Relaxed surfaces of TlSi15As (P3m1)

Miller indices refer to the conventional cell with roughly a = 3.9 Å, c = 28.1 Å. A slab's termination, or an adsorbate's site, needn't be the most stable one. Unless it was free, the lattice is the bulk crystal's, which may come from another functional.

A (0001) slab (1 As, 15 Si and 1 Tl atoms), relaxed in r2SCAN with the first 10 atoms held:
17
Lattice="3.8247 0 0 -1.9123 3.3123 0 0 0 39.8532" pbc="T T F"
Si 0 2.208 12.741
Si 1.912 1.104 13.531
Si 1.912 1.104 15.889
Si 0 0 16.683
Si 0 0 19.04
Si 0 2.208 19.835
Si 0 2.208 22.192
Si 1.912 1.104 22.987
Si 1.912 1.104 25.343
Si 0 0 26.137
Tl 0 2.208 7.222
Si 0 0 9.504
Si 0 2.208 10.381
Si 0 0 28.494
Si 0 2.208 29.286
Si 0 2.208 31.628
As 1.912 1.104 32.656

A (01-13) slab (4 As, 60 Si and 4 Tl atoms), relaxed in r2SCAN with the first 34 atoms held:
68
Lattice="3.8247 0 0 -1.9123 30.4856 0 0 0 25.6004" pbc="T T F"
Si 1.912 3.461 10.339
Si 0 6.869 10.331
Si 1.912 10.205 10.349
Si 0 13.544 10.366
Si 1.912 16.883 10.382
Si 0 20.223 10.399
Si 1.912 23.561 10.416
Si 0 26.878 10.44
Si 0 4.639 11.1
Si 1.912 7.975 11.118
Si 0 11.315 11.134
As 1.912 28.213 11.148
Si 1.912 14.655 11.151
Si 0 17.994 11.167
Si 1.912 21.332 11.184
Si 0 24.666 11.203
Tl 0 1.631 12.138
Si 0 4.541 13.47
Si 1.912 7.949 13.463
Si 0 11.284 13.481
Si 1.912 14.623 13.497
Si 0 17.963 13.514
Si 1.912 21.302 13.53
Si 0 24.641 13.547
Si 1.912 27.958 13.571
Si 1.912 5.719 14.232
Si 0 9.055 14.249
Si 1.912 12.395 14.266
Si 0 15.735 14.282
Si 1.912 19.074 14.299
Si 0 22.412 14.316
Si 1.912 25.746 14.334
As 0 29.292 14.279
Tl 1.912 2.71 15.269
Si 1.912 12.51 6.931
Si 1.912 5.826 7
Si 1.912 19.165 7.013
Si 1.912 25.964 7.168
Si 0 9.091 7.793
Si 0 15.717 7.82
Si 0 22.425 7.847
Si 1.912 3.689 7.918
Si 1.912 10.38 7.94
Si 0 6.778 7.95
Si 0 13.412 7.983
Si 1.912 17.013 7.977
Si 0 20.115 8.005
Si 1.912 23.723 8.034
As 0 27.157 8.093
Si 0 2.345 8.235
Tl 0 30.482 9.137
Si 1.912 6.363 16.548
Si 0 10.041 16.538
Si 1.912 11.423 16.495
Si 0 16.557 16.507
Si 1.912 17.962 16.505
Si 0 23.158 16.543
Si 1.912 24.542 16.527
Si 0 7.725 16.563
Si 0 29.768 16.62
As 0 0.675 16.969
Si 1.912 20.124 17.311
Si 1.912 26.698 17.285
Si 1.912 13.571 17.376
Tl 0 4.129 17.93
Si 0 14.664 17.935
Si 0 21.224 17.907
Si 0 27.784 17.871

A (01-12) slab (4 As, 60 Si and 4 Tl atoms), relaxed in r2SCAN with the first 26 atoms held:
68
Lattice="3.8247 0 0 0 29.5722 0 0 0 27.5098" pbc="T T F"
Si 0 13.22 11.523
Si 1.912 7.603 11.681
Si 1.912 16.539 11.893
Tl 0 1.186 12.023
Si 0 10.923 12.051
Si 0 19.858 12.263
Si 1.912 14.242 12.421
Si 1.912 23.176 12.633
Si 0 17.561 12.791
Si 0 26.471 13.009
Si 1.912 20.878 13.161
Si 0 24.191 13.533
Si 0 3.939 13.656
As 1.912 27.724 13.854
Si 1.912 7.329 14.01
Si 0 10.643 14.381
Si 1.912 5.03 14.538
Si 1.912 13.962 14.751
Si 0 8.345 14.909
Si 0 17.281 15.121
Tl 1.912 1.928 15.251
Si 1.912 11.665 15.279
Si 1.912 20.6 15.491
Si 0 14.984 15.649
Si 0 23.918 15.861
Si 1.912 18.303 16.019
Si 1.912 2.826 7.932
Si 1.912 12.276 8.049
Si 1.912 5.154 8.246
Si 0 8.802 8.164
Si 0 6.476 8.476
Tl 1.912 28.631 8.495
Si 1.912 9.992 8.744
Si 1.912 19.026 8.739
Si 0 1.73 8.813
Si 0 13.167 9.094
Si 0 15.485 9.181
Si 1.912 16.773 9.519
Si 1.912 25.76 9.576
Si 0 19.866 9.853
Si 0 22.191 9.919
Si 1.912 3.68 10.196
Si 1.912 23.456 10.265
As 0 26.846 10.669
Si 0 6.624 10.824
Si 1.912 9.885 11.142
Si 0 4.36 11.365
Si 1.912 27.139 16.215
Si 0 21.63 16.313
Si 1.912 4.898 16.899
Si 1.912 24.784 16.925
As 0 28.425 16.901
Si 0 6.212 17.086
Si 0 8.495 17.377
Si 1.912 11.582 17.641
Si 0 12.87 17.972
Si 0 15.163 18.109
Tl 0 1.98 18.256
Si 1.912 18.27 18.413
Si 1.912 9.345 18.45
Si 0 21.776 18.662
Si 1.912 23.081 18.925
Si 0 19.459 18.974
Si 1.912 16.018 19.175
Si 0 28.424 19.308
Si 1.912 25.289 19.471
As 1.912 0.114 20.023
Si 0 26.292 20.27

A (11-21) slab (6 As, 90 Si and 6 Tl atoms), relaxed in r2SCAN with the first 37 atoms held:
102
Lattice="6.6246 0 0 3.3123 28.884 0 0 0 25.626" pbc="T T F"
Si 5.52 24.443 10.725
As 7.729 25.472 10.793
Tl 5.52 28.832 11.016
Si 6.625 2.26 11.17
Si 2.208 3.124 11.227
Si 2.208 5.478 11.383
Si 4.416 6.265 11.435
Si 4.416 8.618 11.592
Si 6.625 9.411 11.644
Si 6.625 11.762 11.8
Si 2.208 12.556 11.853
Si 2.208 14.907 12.009
Si 4.416 15.7 12.061
Si 4.416 18.052 12.218
Si 6.625 18.843 12.27
Si 6.625 21.196 12.426
Si 8.833 21.982 12.478
Si 8.833 24.317 12.633
As 4.416 25.346 12.702
Tl 8.833 28.706 12.924
Si 3.312 2.134 13.078
Si 5.52 2.997 13.135
Si 5.52 5.351 13.291
Si 1.104 6.138 13.344
Si 1.104 8.491 13.5
Si 3.312 9.284 13.552
Si 3.312 11.636 13.708
Si 5.52 12.429 13.761
Si 5.52 14.781 13.917
Si 7.729 15.574 13.97
Si 7.729 17.925 14.126
Si 3.312 18.717 14.178
Si 3.312 21.069 14.334
Si 5.52 21.856 14.386
Si 5.52 24.19 14.541
As 7.729 25.219 14.61
Tl 5.52 28.579 14.833
Tl 2.451 0.244 7.319
Si 2.08 5.92 7.293
Si 4.291 9.012 7.55
Si 6.496 12.122 7.745
Si 0.34 2.187 7.864
Si 2.019 15.266 7.91
Si 2.034 3.7 8.01
Si 4.095 6.76 8.101
Si 6.791 18.99 8.135
Si 6.307 9.874 8.33
Si 8.948 22.124 8.331
Si 1.872 13.014 8.532
Si 4.075 15.997 8.728
Si 4.723 18.192 8.852
Si 6.947 21.136 9.035
As 4.355 25.502 8.992
Si 3.343 2.303 9.291
Si 5.512 3.235 9.341
Tl 9.13 28.526 9.256
Si 9.129 24.174 9.388
Si 5.561 5.583 9.456
Si 1.153 6.371 9.455
Si 1.146 8.718 9.685
Si 3.349 9.521 9.676
Si 3.35 11.868 9.895
Si 5.571 12.631 9.876
Si 5.596 14.972 10.125
Si 7.805 15.828 10.081
Si 7.659 18.21 10.234
Si 3.243 19.054 10.388
Si 3.256 21.431 10.434
Si 5.501 22.111 10.563
Si 6.715 1.928 14.928
Si 2.26 2.838 15.072
Si 2.298 5.188 15.174
Si 4.508 6.003 15.322
Si 6.558 9.229 15.435
Si 4.347 8.38 15.486
Si 6.577 11.572 15.691
Si 2.177 12.327 15.669
Si 2.176 14.675 15.884
Si 4.378 15.482 15.877
Si 4.373 17.829 16.105
Si 6.582 18.624 16.095
Si 6.567 20.983 16.319
Si 8.787 21.735 16.284
Si 5.248 2.989 16.364
Si 8.804 24.059 16.411
As 4.35 25.118 16.469
Si 0.793 6.004 16.72
Si 3.377 1.751 16.849
Si 1.443 8.208 16.846
Tl 8.205 27.714 16.826
Si 3.662 11.188 17.031
Si 5.853 14.338 17.227
Si 5.359 5.124 17.382
Si 8.057 17.476 17.444
Si 3.505 8.932 17.66
Si 3.631 20.597 17.655
Si 5.779 23.689 17.682
Si 5.658 12.091 17.819
Si 7.863 15.223 18.002
Si 3.438 18.354 18.234
As 7.65 24.925 18.253
Si 5.626 21.506 18.46

A (11-20) slab (6 As, 90 Si and 6 Tl atoms), relaxed in r2SCAN:
102
Lattice="6.6246 0 0 0 28.8207 0 0 0 23.9617" pbc="T T F"
Si 5.292 15.277 6.942
Si 3.322 19.107 6.892
Si 5.443 22.227 6.857
Si 5.572 5.685 6.998
Si 1.067 8.893 7.017
Si 3.194 12.092 6.989
Si 3.597 2.235 7.311
As 0.849 25.634 7.337
Tl 5.87 28.72 7.541
Si 0.916 6.661 7.714
Si 3.054 9.869 7.7
Si 5.184 13.059 7.694
Si 0.712 16.091 7.687
Si 1.293 18.308 7.688
Si 3.461 21.301 7.672
Si 5.633 24.323 7.809
Si 5.428 3.488 7.853
Si 4.628 6.489 9.029
Si 0.118 9.676 9.047
Si 4.426 16.044 9.027
Si 4.211 18.422 9.009
Si 6.386 21.658 8.997
Si 2.49 3.296 9.12
Si 2.445 5.657 9.119
Si 4.56 8.847 9.109
Si 0.064 12.033 9.116
Si 2.269 12.814 9.054
Si 2.242 15.165 9.142
Si 6.409 19.283 9.127
Si 2 22.359 9.138
As 4.193 25.687 9.123
Tl 2.679 0.05 9.188
Si 0.337 2.366 9.159
Si 1.981 24.705 9.156
Si 5.75 3.357 10.991
Si 5.698 5.73 10.986
Si 1.286 6.503 11.025
Si 1.208 8.879 10.99
Si 3.415 9.669 11.033
Si 3.346 12.041 11.004
Si 5.544 12.861 11.033
Si 5.48 15.238 10.987
Si 1.066 16.034 11.031
Si 0.954 18.409 11.025
Si 3.172 19.189 10.988
Si 5.332 22.361 10.982
Si 5.32 24.712 11.036
Tl 5.837 0.132 11.108
Si 3.556 2.507 11.072
Si 3.125 21.555 11.057
As 0.905 25.725 11.053
Tl 2.525 0.132 12.854
Si 0.243 2.507 12.89
Si 4.599 6.503 12.937
Si 0.103 9.669 12.929
Si 2.231 12.861 12.929
Si 4.379 16.034 12.931
Si 4.266 18.409 12.937
Si 6.437 21.555 12.904
Si 2.007 24.712 12.926
As 4.218 25.725 12.909
Si 2.438 3.357 12.971
Si 2.385 5.73 12.976
Si 4.52 8.879 12.971
Si 0.034 12.041 12.957
Si 2.167 15.238 12.975
Si 6.484 19.189 12.973
Si 2.02 22.361 12.98
Tl 5.991 0.05 14.774
Si 3.649 2.366 14.803
Si 5.802 3.296 14.842
Si 5.758 5.657 14.843
Si 3.376 12.033 14.845
Si 5.554 15.165 14.819
Si 3.096 19.283 14.834
Si 5.312 22.359 14.824
Si 5.293 24.705 14.806
As 0.881 25.687 14.839
Si 1.316 6.489 14.933
Si 1.248 8.847 14.853
Si 3.431 9.676 14.915
Si 5.581 12.814 14.908
Si 1.114 16.044 14.935
Si 0.899 18.422 14.953
Si 3.074 21.658 14.965
Si 2.116 3.488 16.108
Si 4.229 6.661 16.247
Si 2.321 24.323 16.152
Si 6.366 9.869 16.262
Si 1.872 13.059 16.268
Si 4.024 16.091 16.274
Si 4.605 18.308 16.274
Si 0.149 21.301 16.29
Tl 2.557 28.72 16.421
As 4.161 25.634 16.625
Si 0.284 2.235 16.651
Si 4.38 8.893 16.945
Si 2.259 5.685 16.964
Si 6.506 12.092 16.973
Si 1.98 15.277 17.02
Si 0.01 19.107 17.07
Si 2.131 22.227 17.105

A (11-22) slab (6 As, 90 Si and 6 Tl atoms), relaxed in r2SCAN with the first 38 atoms held:
102
Lattice="6.6246 0 0 0 29.0733 0 0 0 25.5408" pbc="T T F"
Si 3.312 11.686 10.653
Si 5.52 12.474 10.758
Tl 2.208 28.77 10.991
Si 5.52 14.81 11.068
Si 1.104 15.598 11.172
Si 0 1.994 11.296
Si 2.208 2.852 11.41
Si 1.104 17.934 11.483
Si 3.312 18.721 11.587
Si 2.208 5.19 11.72
Si 4.416 5.973 11.824
Si 3.312 21.058 11.897
Si 5.52 21.839 12.001
Si 4.416 8.31 12.134
Si 0 9.098 12.239
Si 5.52 24.158 12.309
As 1.104 25.181 12.444
Si 0 11.434 12.549
Si 2.208 12.222 12.654
Tl 5.52 28.519 12.887
Si 2.208 14.559 12.964
Si 4.416 15.346 13.068
Si 3.312 1.742 13.192
Si 5.52 2.6 13.306
Si 4.416 17.683 13.378
Si 0 18.469 13.483
Si 5.52 4.939 13.616
Si 1.104 5.721 13.72
Si 0 20.806 13.793
Si 2.208 21.587 13.896
Si 1.104 8.059 14.03
Si 3.312 8.846 14.135
Si 2.208 23.907 14.204
As 4.416 24.929 14.34
Si 3.312 11.183 14.445
Si 5.52 11.971 14.549
Tl 2.208 28.267 14.783
Si 5.52 14.307 14.859
Tl 2.434 0.261 7.337
Si 5.655 14.454 7.383
Si 0.806 18.37 7.425
Si 2.061 5.962 7.653
Si 5.609 22.158 7.849
Si 0.664 16.035 7.93
Si 0.354 2.187 8.016
Si 4.186 9.043 8.077
Si 2.037 3.704 8.249
Si 2.892 19.103 8.249
Si 4.079 6.746 8.523
Si 3.519 21.297 8.502
Si 6.509 12.32 8.587
Si 6.206 9.945 8.794
As 0.963 25.563 8.765
Si 5.774 24.142 9.048
Si 2.071 12.797 9.085
Si 2.332 15.066 9.192
Si 4.582 15.711 9.156
Tl 5.779 28.617 9.215
Si 3.344 2.204 9.415
Si 5.515 3.133 9.548
Si 4.494 18.059 9.563
Si 0.053 18.957 9.616
Si 5.559 5.479 9.796
Si 1.146 6.294 9.848
Si 6.535 21.336 9.919
Si 2.122 22.113 10.138
Si 1.069 8.68 10.176
Si 3.33 9.36 10.286
Si 2.141 24.427 10.43
As 4.373 25.356 10.527
Si 1.076 15.176 14.943
Si 0.158 1.416 14.993
Si 2.308 2.383 15.241
Si 1.069 17.487 15.367
Si 3.35 18.12 15.446
Si 2.178 4.726 15.583
Si 4.381 5.565 15.605
Si 3.271 20.511 15.772
Si 5.482 21.296 15.791
Si 4.375 7.89 16.014
Si 6.574 8.709 16.063
Si 5.482 23.622 16.062
As 1.03 24.672 16.195
Si 2.078 11.744 16.42
Si 2.418 14.004 16.378
Si 5.287 2.254 16.517
Si 6.468 11.063 16.456
Tl 4.897 27.262 16.738
Si 4.857 16.877 16.806
Si 5.921 4.463 16.921
Si 3.333 1.144 16.988
Si 4.553 14.499 17.038
Si 0.329 20.053 17.088
Si 1.504 7.556 17.337
Si 2.473 23.157 17.29
Si 0.229 17.776 17.596
Si 3.718 10.761 17.692
Si 1.343 5.218 17.769
Si 2.323 20.931 17.931
As 4.326 24.375 17.951
Si 3.524 8.424 18.17
Si 5.377 12.313 18.227
